Relaxed structures from a DFT study of these cases:
- an O vacancy near the interface of amorphous HfO2 on amorphous InGaZn4O7
- an O vacancy with added 2 H near the interface of amorphous HfO2 on amorphous InGaZn4O7

They can include metastable forms and reference structures, such as a clean host or a free molecule. Learned potentials proposed many of the starting structures, and made any amorphous part.

A periodic cell (Ga11H2Hf40In11O156Zn44, charge +2), relaxed in r2SCAN:
264
Lattice="11 0 0 0 11 0 0 0 26.5684" pbc="T T T"
O 4.512 8.608 0.086
H 7.678 1.075 0.527
O 2.967 6.525 0.642
O 10.896 7.18 0.564
In 1.484 2.589 0.842
O 6.956 9.103 0.9
O 1.829 10.017 1.149
Zn 10.964 10.881 1.12
O 6.154 5.58 1.278
Zn 7.181 7.223 1.273
Zn 2.926 8.449 1.366
Zn 5.753 1.811 1.535
O 1.325 4.562 1.462
O 5.135 10.982 1.475
In 8.417 10.321 1.845
O 10.869 1.748 2.017
Zn 4.391 5.998 1.952
Zn 3.259 0.087 2.076
O 7.802 1.437 2.079
Zn 10.229 7.803 2.288
O 2.619 1.885 2.471
Zn 5.586 9.279 2.5
O 5.319 3.328 2.579
Ga 9.238 2.392 2.731
O 8.831 4.16 2.681
Zn 6.875 4.405 2.704
O 8.429 7.28 2.768
O 4.303 7.874 2.777
Zn 1.466 5.205 3.244
O 3.439 5.499 3.621
O 7.088 10.004 3.622
Zn 0.939 1.907 3.712
O 0.098 6.512 3.676
In 3.695 3.247 3.788
O 10.297 9.142 3.948
O 3.963 10.585 3.921
In 8.965 5.742 4.161
Zn 5.747 0.255 4.396
O 1.691 3.57 4.444
O 9.876 1.863 4.472
Ga 3.703 7.17 4.487
O 2.212 8.376 4.543
O 7.011 4.921 4.623
Zn 8.208 8.836 4.71
Zn 10.175 10.943 4.711
Ga 0.441 7.931 4.827
O 5.004 2.074 5.027
O 1.264 0.34 5.065
Ga 2.739 10.075 5.146
Zn 6.341 3.385 5.502
O 8.233 7.212 5.702
O 5.053 7.439 5.676
O 9.98 4.963 5.86
Zn 0.975 4.699 5.958
Zn 9.522 3.06 6.085
Zn 6.475 6.16 6.138
O 8.884 10.371 6.083
O 2.258 6.067 6.38
O 6.007 10.861 6.361
Ga 1.168 1.371 6.64
O 0.056 7.927 6.603
O 7.739 2.423 6.711
Zn 4.659 1.306 6.776
Zn 5.332 9.012 6.775
O 3.335 9.599 6.845
Ga 7.682 0.513 6.926
O 0.405 2.998 6.914
O 5.312 4.519 6.885
O 2.831 1.184 7.401
In 9.428 6.574 7.354
Zn 10.21 9.571 7.398
Zn 3.653 5.28 7.481
O 0.073 0.317 7.686
Zn 1.885 7.558 7.665
O 7.592 5.533 7.973
O 6.334 8.348 8.342
In 6.55 3.667 8.435
Ga 2.664 10.47 8.447
O 5.226 2.019 8.5
O 7.707 0.274 8.732
Zn 0.63 3.889 8.721
O 10.69 5.585 8.726
O 9.391 8.393 8.756
O 1.441 9.103 8.805
O 2.587 4.144 8.905
O 3.48 6.904 8.873
Zn 3.304 2.36 9.21
Ga 0.229 0.935 9.431
Zn 4.624 8.365 9.457
Zn 5.745 0.552 9.626
In 6.723 6.467 9.622
O 4.192 10.261 9.579
O 2.031 0.771 9.819
O 10.665 2.604 9.812
In 7.707 9.352 9.796
O 5.343 4.892 10.035
In 10.953 8.958 10.326
Zn 8.282 1.367 10.404
O 7.368 3.126 10.403
O 10.095 10.886 10.37
In 3.289 5.505 10.459
Ga 10.287 5.927 10.466
O 8.433 6.129 10.872
O 6.052 8.015 10.856
O 4.074 2.096 11.034
O 0.561 7.116 11.05
O 6.914 10.996 11.084
Zn 5.579 3.348 11.369
O 8.945 8.875 11.498
In 3.321 10.994 11.518
Zn 8.423 4.272 11.626
O 10.423 4.561 11.719
Zn 10.781 2.636 11.772
O 1.581 9.797 11.91
O 2.288 4.597 12.087
O 3.719 6.887 12.109
Zn 2.079 7.96 12.153
Zn 9.402 10.643 12.234
O 9.088 1.615 12.277
Zn 2.754 2.675 12.401
Zn 8.3 7.393 12.535
Ga 5.166 7.963 12.569
O 4.704 9.752 12.575
Zn 6.373 10.791 12.927
O 1.024 1.835 12.985
Zn 0.583 5.451 13.055
O 5.152 4.019 13.165
O 6.546 7.037 13.41
O 3.717 0.959 13.456
O 8.193 4.119 13.559
Zn 3.499 5.141 13.61
Zn 1.041 10.891 13.68
O 6.544 1.622 13.769
Ga 8.272 2.285 13.839
O 1.385 7.134 13.758
O 9.549 6.68 13.868
O 10.211 9.999 13.866
Zn 6.492 5.096 13.964
Zn 10.743 8.145 14.289
O 7.155 9.599 14.272
O 2.971 3.231 14.398
O 10.953 4.29 14.636
Zn 4.081 10.283 14.591
Hf 4.815 2.248 14.671
O 4.516 8.229 14.717
O 2.179 9.765 14.877
Hf 1.158 2.72 14.99
O 9.305 1.536 15.165
Hf 9.293 5.272 15.32
Hf 8.735 10.35 15.349
O 3.11 5.783 15.441
Hf 2.571 7.737 15.383
Hf 6.513 7.851 15.499
O 0.966 0.901 15.643
O 7.274 5.905 15.6
O 4.771 0.7 16.017
O 5.128 3.784 16.039
O 0.636 7.976 16.13
O 8.465 8.359 16.095
O 8.217 3.781 16.236
O 7.54 0.474 16.549
O 10.231 10.028 16.614
O 1.88 3.322 16.823
Hf 1.301 10.282 16.847
O 5.383 6.552 17.001
O 5.88 9.104 16.997
Hf 3.42 4.656 17.111
O 9.826 6.036 17.118
Hf 8.759 2.074 17.194
O 2.889 8.755 17.176
Hf 6.611 4.716 17.353
Hf 10.077 8.053 17.416
Hf 5.846 0.069 17.653
O 10.288 3.513 18.041
O 1.97 0.658 18.108
Hf 4.481 7.937 18.143
O 10.161 1.037 18.303
O 7.259 2.846 18.313
O 3 6.223 18.364
Hf 0.943 2.278 18.496
O 4.909 4.263 18.508
O 0.316 9.385 18.625
O 7.7 5.838 18.754
O 8.752 8.648 18.912
O 7.49 0.249 19.019
O 4.714 9.874 18.961
Hf 9.598 5.093 19.147
O 5.099 1.477 19.215
O 2.332 3.769 19.246
O 0.319 6.829 19.351
Hf 9.366 10.595 19.552
O 5.619 7.402 19.802
Hf 4.198 3.2 20.074
Hf 1.872 5.645 20.082
Hf 7.665 7.606 20.216
Hf 7.224 1.973 20.275
O 8.679 3.613 20.348
Hf 1.049 8.743 20.34
O 0.662 1.952 20.51
Hf 4.367 10.947 20.569
O 10.97 4.647 20.713
O 2.725 7.549 20.718
O 2.41 10.257 20.676
O 8.989 1.104 20.843
O 8.992 6.362 20.932
O 10.891 10.321 21.038
O 5.915 3.389 21.1
O 3.361 1.638 21.221
O 3.589 4.968 21.231
O 8.404 9.489 21.322
O 6.184 0.502 21.438
Hf 10.053 2.715 21.519
Hf 4.678 7.356 21.618
Hf 1.6 0.709 21.885
O 4.754 9.407 21.883
O 6.73 7.946 22.106
O 10.979 7.945 22.055
O 1.422 5.882 22.335
Hf 10.261 5.856 22.408
O 7.872 2.535 22.645
O 5.786 5.867 22.604
Hf 6.674 9.994 22.653
Hf 9.968 9.861 22.839
O 1.719 3.132 22.903
O 10.818 1.109 22.952
Hf 6.51 4.036 22.952
Hf 2.912 4.576 23.143
O 1.423 9.735 23.143
O 10.324 3.914 23.162
O 3.65 7.34 23.383
Hf 1.634 7.704 23.402
O 8.317 5.479 23.494
O 4.625 3.439 23.618
O 8.336 10.837 23.562
O 8.847 8.188 23.794
O 2.326 0.93 23.88
Hf 7.048 7.034 23.957
O 5.801 0.595 24.282
Hf 7.804 1.534 24.488
Hf 0.544 2.422 24.497
O 0.032 6.71 24.457
O 6.193 8.893 24.504
Zn 9.173 4.092 24.819
O 2.504 5.652 24.847
Hf 4.07 1.842 24.863
O 7.165 3.559 24.949
O 10.676 9.714 24.964
O 9.552 2.119 25.11
O 5.629 6.087 25.2
Hf 1.822 10.406 25.197
O 2.134 8.347 25.284
Hf 3.949 7.143 25.457
Hf 9.93 8 25.488
O 2.409 2.92 25.552
O 0.021 4.154 25.712
O 3.725 10.982 25.756
O 8.171 6.872 26.021
O 0.778 0.932 26.11
Hf 5.655 10.2 26.063
Zn 5.88 4.364 26.249
H 8.395 5.96 26.248
O 7.394 0.528 26.31
O 5.067 2.592 26.41
Hf 1.125 5.696 26.395

A periodic cell (Ga11H2Hf40In11O156Zn44, charge +2), relaxed in r2SCAN:
264
Lattice="11 0 0 0 11 0 0 0 26.5684" pbc="T T T"
O 4.492 8.568 0.114
O 10.883 7.167 0.546
O 2.943 6.519 0.677
In 1.495 2.541 0.84
O 6.975 9.074 0.864
In 8.555 10.459 1.05
Zn 0.105 10.81 1.124
Zn 5.846 1.677 1.304
O 6.173 5.537 1.303
Zn 7.209 7.197 1.262
O 1.859 9.972 1.274
O 1.302 4.509 1.469
Zn 2.975 8.432 1.463
O 5.101 10.904 1.473
Zn 4.445 6.089 1.955
Zn 3.28 0.063 2.13
O 10.94 1.649 2.086
Zn 10.219 7.79 2.266
O 8 1.134 2.445
O 2.682 1.892 2.443
Zn 5.699 9.283 2.524
O 5.541 3.053 2.583
O 8.876 4.052 2.704
Zn 6.918 4.34 2.692
O 8.438 7.234 2.766
Ga 9.387 2.336 2.892
O 4.364 7.885 2.854
H 7.68 0.477 3.139
Zn 1.525 5.17 3.234
O 3.521 5.445 3.579
O 0.13 6.483 3.646
Zn 1.082 1.859 3.75
In 3.821 3.225 3.699
O 7.015 10.095 3.743
O 10.299 9.141 3.887
O 3.9 10.649 3.995
In 9.005 5.711 4.155
O 1.798 3.55 4.439
Zn 5.652 0.248 4.517
O 2.217 8.352 4.504
O 10.002 1.861 4.6
O 7.046 4.91 4.603
Ga 3.678 7.08 4.583
Zn 8.208 8.841 4.615
Zn 10.207 10.909 4.746
Ga 0.439 7.929 4.777
O 1.26 0.298 5.101
O 5.014 2.111 5.083
Ga 2.717 10.025 5.183
Zn 6.392 3.389 5.52
O 8.287 7.222 5.663
O 5.079 7.42 5.71
Zn 1.072 4.709 5.92
O 10.054 4.976 5.859
Zn 6.532 6.169 6.125
O 8.89 10.36 6.091
Zn 9.582 3.086 6.167
O 2.4 6.121 6.238
O 5.974 10.882 6.476
Ga 1.174 1.379 6.648
O 0.116 7.95 6.572
O 7.78 2.429 6.729
Zn 4.663 1.384 6.827
Zn 5.354 9.005 6.778
Ga 7.7 0.509 6.937
O 0.494 3.042 6.928
O 5.357 4.534 6.891
O 3.281 9.481 6.88
In 9.472 6.604 7.336
O 2.838 1.129 7.394
Zn 10.25 9.585 7.402
Zn 3.707 5.325 7.478
Zn 2.005 7.689 7.557
O 0.033 0.376 7.689
O 7.63 5.559 7.963
In 6.574 3.697 8.448
O 6.359 8.362 8.354
O 5.223 2.066 8.549
Ga 2.667 10.486 8.468
O 7.721 0.298 8.748
Zn 0.656 3.92 8.732
O 10.692 5.596 8.727
O 9.411 8.409 8.748
O 3.485 6.941 8.842
O 1.41 9.155 8.795
O 2.616 4.184 8.883
Zn 3.303 2.396 9.242
Ga 0.229 0.963 9.439
Zn 4.642 8.387 9.463
Zn 5.755 0.561 9.618
In 6.744 6.496 9.61
O 4.193 10.28 9.588
O 2.036 0.815 9.825
O 10.678 2.638 9.816
In 7.725 9.375 9.797
O 5.349 4.934 10.033
In 10.954 8.977 10.33
Zn 8.272 1.392 10.417
O 7.368 3.156 10.415
In 3.289 5.548 10.448
O 10.102 10.911 10.382
Ga 10.291 5.949 10.462
O 8.438 6.155 10.873
O 6.059 8.034 10.861
O 6.912 0.012 11.089
O 4.064 2.131 11.06
O 0.564 7.136 11.052
Zn 5.571 3.385 11.369
In 3.319 0.025 11.527
O 8.949 8.894 11.499
Zn 8.421 4.305 11.636
O 10.418 4.587 11.724
Zn 10.769 2.662 11.776
O 1.578 9.826 11.913
O 2.285 4.631 12.077
O 3.711 6.922 12.092
Zn 2.072 7.988 12.158
Zn 9.403 10.665 12.237
O 9.079 1.637 12.281
Zn 2.732 2.707 12.404
Zn 8.291 7.415 12.536
Ga 5.162 7.985 12.564
O 4.697 9.774 12.578
Zn 6.365 10.81 12.929
O 1.009 1.86 12.988
Zn 0.575 5.474 13.058
O 5.137 4.042 13.169
O 6.536 7.053 13.41
O 3.692 0.972 13.468
O 8.181 4.139 13.564
Zn 3.486 5.16 13.612
Zn 1.032 10.913 13.683
O 6.527 1.642 13.769
Ga 8.255 2.304 13.841
O 1.373 7.155 13.757
O 9.532 6.698 13.876
O 10.201 10.016 13.869
Zn 6.478 5.115 13.966
Zn 10.728 8.162 14.29
O 7.142 9.609 14.269
O 2.953 3.252 14.399
O 10.938 4.31 14.639
Zn 4.065 10.296 14.593
Hf 4.796 2.264 14.671
O 4.498 8.241 14.714
O 2.162 9.78 14.882
Hf 1.141 2.739 14.995
O 9.286 1.551 15.165
Hf 9.276 5.288 15.325
Hf 8.719 10.365 15.346
O 3.09 5.799 15.442
Hf 2.553 7.753 15.386
Hf 6.496 7.864 15.495
O 0.947 0.916 15.64
O 7.256 5.919 15.605
O 4.752 0.715 16.015
O 5.105 3.797 16.042
O 0.614 7.985 16.131
O 8.446 8.374 16.096
O 8.196 3.793 16.236
O 7.518 0.486 16.542
O 10.208 10.043 16.615
O 1.857 3.345 16.829
Hf 1.279 10.297 16.849
O 5.355 6.555 16.999
O 5.859 9.112 16.99
Hf 3.4 4.677 17.116
O 9.8 6.046 17.129
Hf 8.734 2.085 17.192
O 2.868 8.767 17.18
Hf 6.587 4.723 17.354
Hf 10.053 8.063 17.415
Hf 5.825 0.078 17.648
O 10.257 3.524 18.049
O 1.941 0.681 18.102
Hf 4.461 7.943 18.141
O 10.133 1.048 18.304
O 7.234 2.852 18.312
O 2.978 6.236 18.377
Hf 0.915 2.297 18.502
O 4.884 4.267 18.51
O 0.288 9.392 18.621
O 7.67 5.841 18.761
O 8.729 8.649 18.92
O 7.468 0.251 19.008
O 4.705 9.876 18.955
O 5.077 1.481 19.211
Hf 9.562 5.097 19.16
O 2.303 3.775 19.263
O 0.297 6.836 19.365
Hf 9.342 10.6 19.539
O 5.591 7.402 19.802
Hf 4.176 3.207 20.079
Hf 1.843 5.648 20.097
Hf 7.635 7.614 20.228
Hf 7.189 1.964 20.272
Hf 1.016 8.741 20.34
O 8.638 3.609 20.365
O 0.619 1.961 20.512
O 2.375 10.269 20.604
Hf 4.334 10.942 20.557
O 10.931 4.646 20.722
O 8.952 1.091 20.85
O 2.682 7.556 20.752
O 8.961 6.369 20.94
O 10.859 10.322 21.032
O 5.893 3.378 21.106
O 3.328 1.637 21.207
O 3.584 4.994 21.223
O 8.363 9.495 21.328
O 6.15 0.495 21.424
Hf 10.004 2.701 21.536
Hf 4.656 7.339 21.62
Hf 1.569 0.696 21.847
O 4.698 9.403 21.886
O 6.689 7.958 22.111
O 10.939 7.956 22.064
O 1.393 5.876 22.328
Hf 10.234 5.846 22.415
O 5.79 5.854 22.599
O 7.853 2.508 22.691
Hf 6.61 10.011 22.673
Hf 9.89 9.873 22.813
O 10.8 1.093 22.948
O 1.715 3.171 22.923
Hf 6.515 4.015 22.958
Hf 2.915 4.611 23.15
O 1.521 9.726 23.067
O 10.302 3.894 23.175
O 3.619 7.239 23.376
Hf 1.618 7.707 23.368
O 8.297 5.463 23.494
O 4.613 3.445 23.61
O 8.28 10.827 23.608
O 2.304 0.947 23.834
O 8.799 8.185 23.801
Hf 7.017 7.022 23.955
O 5.737 0.579 24.239
O 0.021 6.685 24.433
Hf 0.529 2.421 24.486
O 6.122 8.868 24.497
Hf 7.747 1.509 24.6
Hf 4.031 1.839 24.815
Zn 9.148 4.055 24.827
O 10.702 9.671 24.849
O 2.484 5.612 24.892
O 7.155 3.555 24.98
O 9.536 2.066 25.125
Hf 1.818 10.397 25.101
O 5.603 6.082 25.215
O 2.135 8.349 25.246
O 2.374 2.897 25.548
Hf 3.907 7.124 25.474
Hf 9.936 7.981 25.453
O 10.983 4.133 25.722
O 3.683 10.97 25.73
O 8.177 6.844 26.009
Hf 5.59 10.174 26.042
O 0.799 0.889 26.092
H 8.407 5.928 26.212
Zn 5.848 4.367 26.251
O 7.225 0.551 26.383
O 5.006 2.611 26.362
Hf 1.103 5.659 26.417

A periodic cell (Ga11H2Hf40In11O156Zn44, charge +4), relaxed in HSE06:
264
Lattice="11 0 0 0 11 0 0 0 26.5684" pbc="T T T"
O 4.777 2.856 0.011
O 4.278 8.658 0.071
O 10.861 6.984 0.429
O 2.906 6.444 0.602
In 1.555 2.564 0.814
Zn 7.255 7.074 0.956
O 6.654 8.916 1.194
Zn 0.318 10.951 1.218
O 5.605 0.259 1.308
Zn 5.947 2.172 1.395
O 1.277 4.485 1.421
O 6.141 5.558 1.353
Zn 2.759 8.347 1.441
O 1.068 9.297 1.571
Zn 3.717 0.326 1.808
In 7.586 10.673 1.856
O 10.927 1.655 2.044
Zn 4.362 6.013 1.964
O 7.898 1.64 2.132
Zn 10.709 7.905 2.145
O 2.707 1.851 2.408
O 8.692 7.267 2.476
O 8.968 4.253 2.707
Ga 9.369 2.492 2.778
O 5.522 3.278 2.843
Zn 6.979 4.503 2.765
O 4.059 7.771 2.844
H 8.291 8.016 2.926
Zn 5.478 8.96 2.954
Zn 1.479 5.193 3.167
O 3.445 5.411 3.606
O 0.18 6.609 3.644
Zn 1.036 1.89 3.712
O 4.062 10.529 3.707
In 3.739 3.259 3.791
O 6.996 9.957 3.772
O 10.198 9.271 3.985
In 9.111 5.799 4.167
O 1.721 3.567 4.382
Zn 5.682 0.33 4.518
O 9.967 1.954 4.497
O 2.184 8.439 4.605
O 7.165 4.975 4.664
Ga 3.526 7.007 4.699
Zn 10.245 0.052 4.794
Ga 0.398 8.07 4.807
Zn 8.269 9.088 5.043
Ga 2.822 10.116 5.035
O 1.381 0.412 5.061
O 4.949 2.102 5.119
Zn 6.355 3.433 5.48
O 8.327 7.284 5.603
O 5.093 7.508 5.558
Zn 1.072 4.742 5.896
O 10.087 5.051 5.862
Zn 9.588 3.15 6.12
Zn 6.508 6.221 6.104
O 2.435 6.134 6.182
O 8.957 10.518 6.186
O 6.069 10.908 6.409
Ga 1.254 1.454 6.647
O 0.096 7.957 6.593
O 7.787 2.51 6.718
Zn 5.294 9.002 6.847
O 3.415 9.762 6.767
Zn 4.709 1.339 6.881
O 0.504 3.09 6.891
O 5.36 4.572 6.862
Ga 7.705 0.628 7.001
In 9.456 6.642 7.353
O 2.873 1.268 7.461
Zn 3.721 5.343 7.513
Zn 10.367 9.638 7.487
Zn 1.904 7.623 7.642
O 0.101 0.449 7.657
O 7.617 5.63 7.937
In 6.579 3.759 8.44
O 6.285 8.371 8.391
Ga 2.706 10.54 8.446
O 5.282 2.099 8.559
Zn 0.654 3.953 8.718
O 10.727 5.653 8.7
O 3.449 6.952 8.746
O 9.394 8.454 8.727
O 1.401 9.228 8.713
O 7.706 0.335 8.78
O 2.618 4.224 8.908
Zn 3.322 2.429 9.24
Ga 0.268 1 9.427
In 6.774 6.553 9.612
O 4.194 10.287 9.603
Zn 5.745 0.589 9.673
Zn 4.585 8.354 9.668
O 2.057 0.82 9.831
O 10.715 2.666 9.808
In 7.732 9.414 9.82
O 5.365 5.004 10.014
In 10.962 9.031 10.325
O 10.124 10.947 10.339
Zn 8.265 1.44 10.434
O 7.378 3.216 10.404
In 3.302 5.602 10.43
Ga 10.333 5.994 10.445
O 8.487 6.165 10.835
O 6.26 8.11 10.906
O 0.609 7.195 10.96
O 6.946 0.053 11.113
O 4.074 2.166 11.054
Zn 5.572 3.432 11.354
In 3.322 0.052 11.535
O 3.774 7.364 11.542
O 9.022 8.924 11.482
Zn 8.489 4.332 11.613
O 10.504 4.626 11.691
Zn 10.794 2.681 11.769
O 1.561 9.905 11.922
Zn 2.066 8.052 12.101
O 2.452 4.752 12.164
Zn 9.458 10.694 12.227
O 9.112 1.661 12.275
Zn 2.769 2.744 12.424
Zn 8.302 7.441 12.492
Ga 5.2 8.048 12.557
O 4.734 9.836 12.598
Zn 6.405 10.832 12.947
O 1.041 1.905 12.991
Zn 0.635 5.462 13.068
O 5.164 4.018 13.199
O 6.543 7.038 13.373
O 3.717 0.998 13.457
O 8.225 4.131 13.538
O 1.445 7.163 13.686
Zn 1.044 10.917 13.698
O 6.565 1.636 13.814
Ga 8.284 2.301 13.839
Zn 3.524 5.003 13.826
O 9.549 6.688 13.842
Zn 6.526 5.114 13.915
O 10.208 10.014 13.876
Zn 10.749 8.146 14.242
O 7.151 9.588 14.282
O 2.958 3.194 14.455
O 10.96 4.298 14.629
O 4.502 8.142 14.604
Zn 4.076 10.29 14.569
Hf 4.823 2.219 14.697
O 2.202 9.768 14.888
Hf 1.129 2.705 15.018
O 9.284 1.525 15.168
Hf 9.277 5.269 15.282
Hf 2.571 7.727 15.349
Hf 8.736 10.326 15.363
O 3.039 5.767 15.541
Hf 6.517 7.835 15.47
O 0.936 0.874 15.639
O 7.258 5.89 15.581
O 4.785 0.663 16.014
O 5.075 3.767 16.069
O 0.62 7.965 16.066
O 8.464 8.328 16.073
O 8.193 3.772 16.223
O 7.561 0.423 16.605
O 10.215 9.998 16.645
Hf 1.286 10.231 16.828
O 1.846 3.277 16.853
O 5.371 6.505 16.996
O 5.849 9.059 16.97
O 9.806 5.989 17.097
Hf 8.754 2.07 17.179
Hf 3.373 4.621 17.2
O 2.885 8.682 17.152
Hf 6.576 4.672 17.32
Hf 10.078 7.996 17.386
Hf 5.838 0.01 17.658
O 10.27 3.457 18.031
O 1.929 0.594 18.114
Hf 4.472 7.881 18.13
O 10.108 0.997 18.331
O 7.236 2.775 18.299
Hf 0.912 2.21 18.51
O 4.898 4.21 18.53
O 3.008 6.194 18.473
O 0.358 9.258 18.586
O 7.687 5.788 18.74
O 8.757 8.563 18.895
O 4.681 9.821 18.957
O 7.418 0.142 19.08
Hf 9.6 5.046 19.128
O 5.102 1.41 19.249
O 2.319 3.716 19.241
O 0.282 6.671 19.316
Hf 9.315 10.529 19.526
O 5.561 7.306 19.808
Hf 4.183 3.136 20.079
Hf 1.818 5.562 20.129
Hf 7.631 7.468 20.137
Hf 7.183 1.898 20.267
Hf 1.037 8.701 20.337
O 8.641 3.517 20.354
O 0.62 1.865 20.525
Hf 4.35 10.88 20.584
O 10.919 4.535 20.721
O 2.396 10.191 20.784
O 8.936 1.015 20.876
O 8.96 6.26 20.901
O 2.623 7.445 20.901
O 10.83 10.233 20.996
O 5.894 3.322 21.124
O 3.33 1.587 21.19
O 3.537 4.807 21.303
O 8.36 9.4 21.268
O 6.128 0.451 21.534
Hf 10.004 2.632 21.504
Hf 4.668 7.237 21.653
O 4.816 9.286 21.797
Hf 1.597 0.701 21.936
O 10.996 7.801 21.951
O 6.739 7.746 22.067
O 1.378 5.68 22.34
Hf 10.193 5.764 22.398
Hf 6.736 9.805 22.5
O 7.801 2.442 22.734
O 5.645 5.776 22.78
Hf 9.93 9.794 22.807
O 1.613 2.845 22.903
O 10.799 0.978 23.048
Hf 6.415 3.952 22.984
O 10.239 3.801 23.188
Hf 2.807 4.33 23.154
O 1.165 9.637 23.159
Hf 1.623 7.551 23.286
O 3.648 7.466 23.411
O 8.225 5.373 23.469
O 8.25 10.768 23.53
O 8.908 8.099 23.614
O 4.537 3.279 23.676
O 2.604 0.612 23.865
Hf 7.067 6.987 24.02
O 0.019 6.563 24.332
O 6.186 8.922 24.45
Hf 7.718 1.453 24.495
Hf 0.314 2.43 24.53
O 2.493 5.619 24.742
O 5.729 0.701 24.816
Zn 8.999 4.108 24.897
O 7.032 3.476 25.004
Hf 3.976 1.789 25.058
O 10.497 9.702 25.122
Hf 1.64 10.301 25.075
O 9.403 2.065 25.207
O 2 8.302 25.223
O 5.598 6.201 25.331
O 2.233 2.941 25.44
Hf 3.845 7.125 25.437
Hf 9.9 7.826 25.391
O 10.859 4.112 25.715
O 8.143 7.041 25.846
H 8.586 10.402 25.85
O 0.776 0.887 26.125
Hf 5.617 10.031 26.111
Zn 5.811 4.465 26.231
O 7.819 10.843 26.249
O 3.454 0.08 26.279
Hf 1.089 5.578 26.304
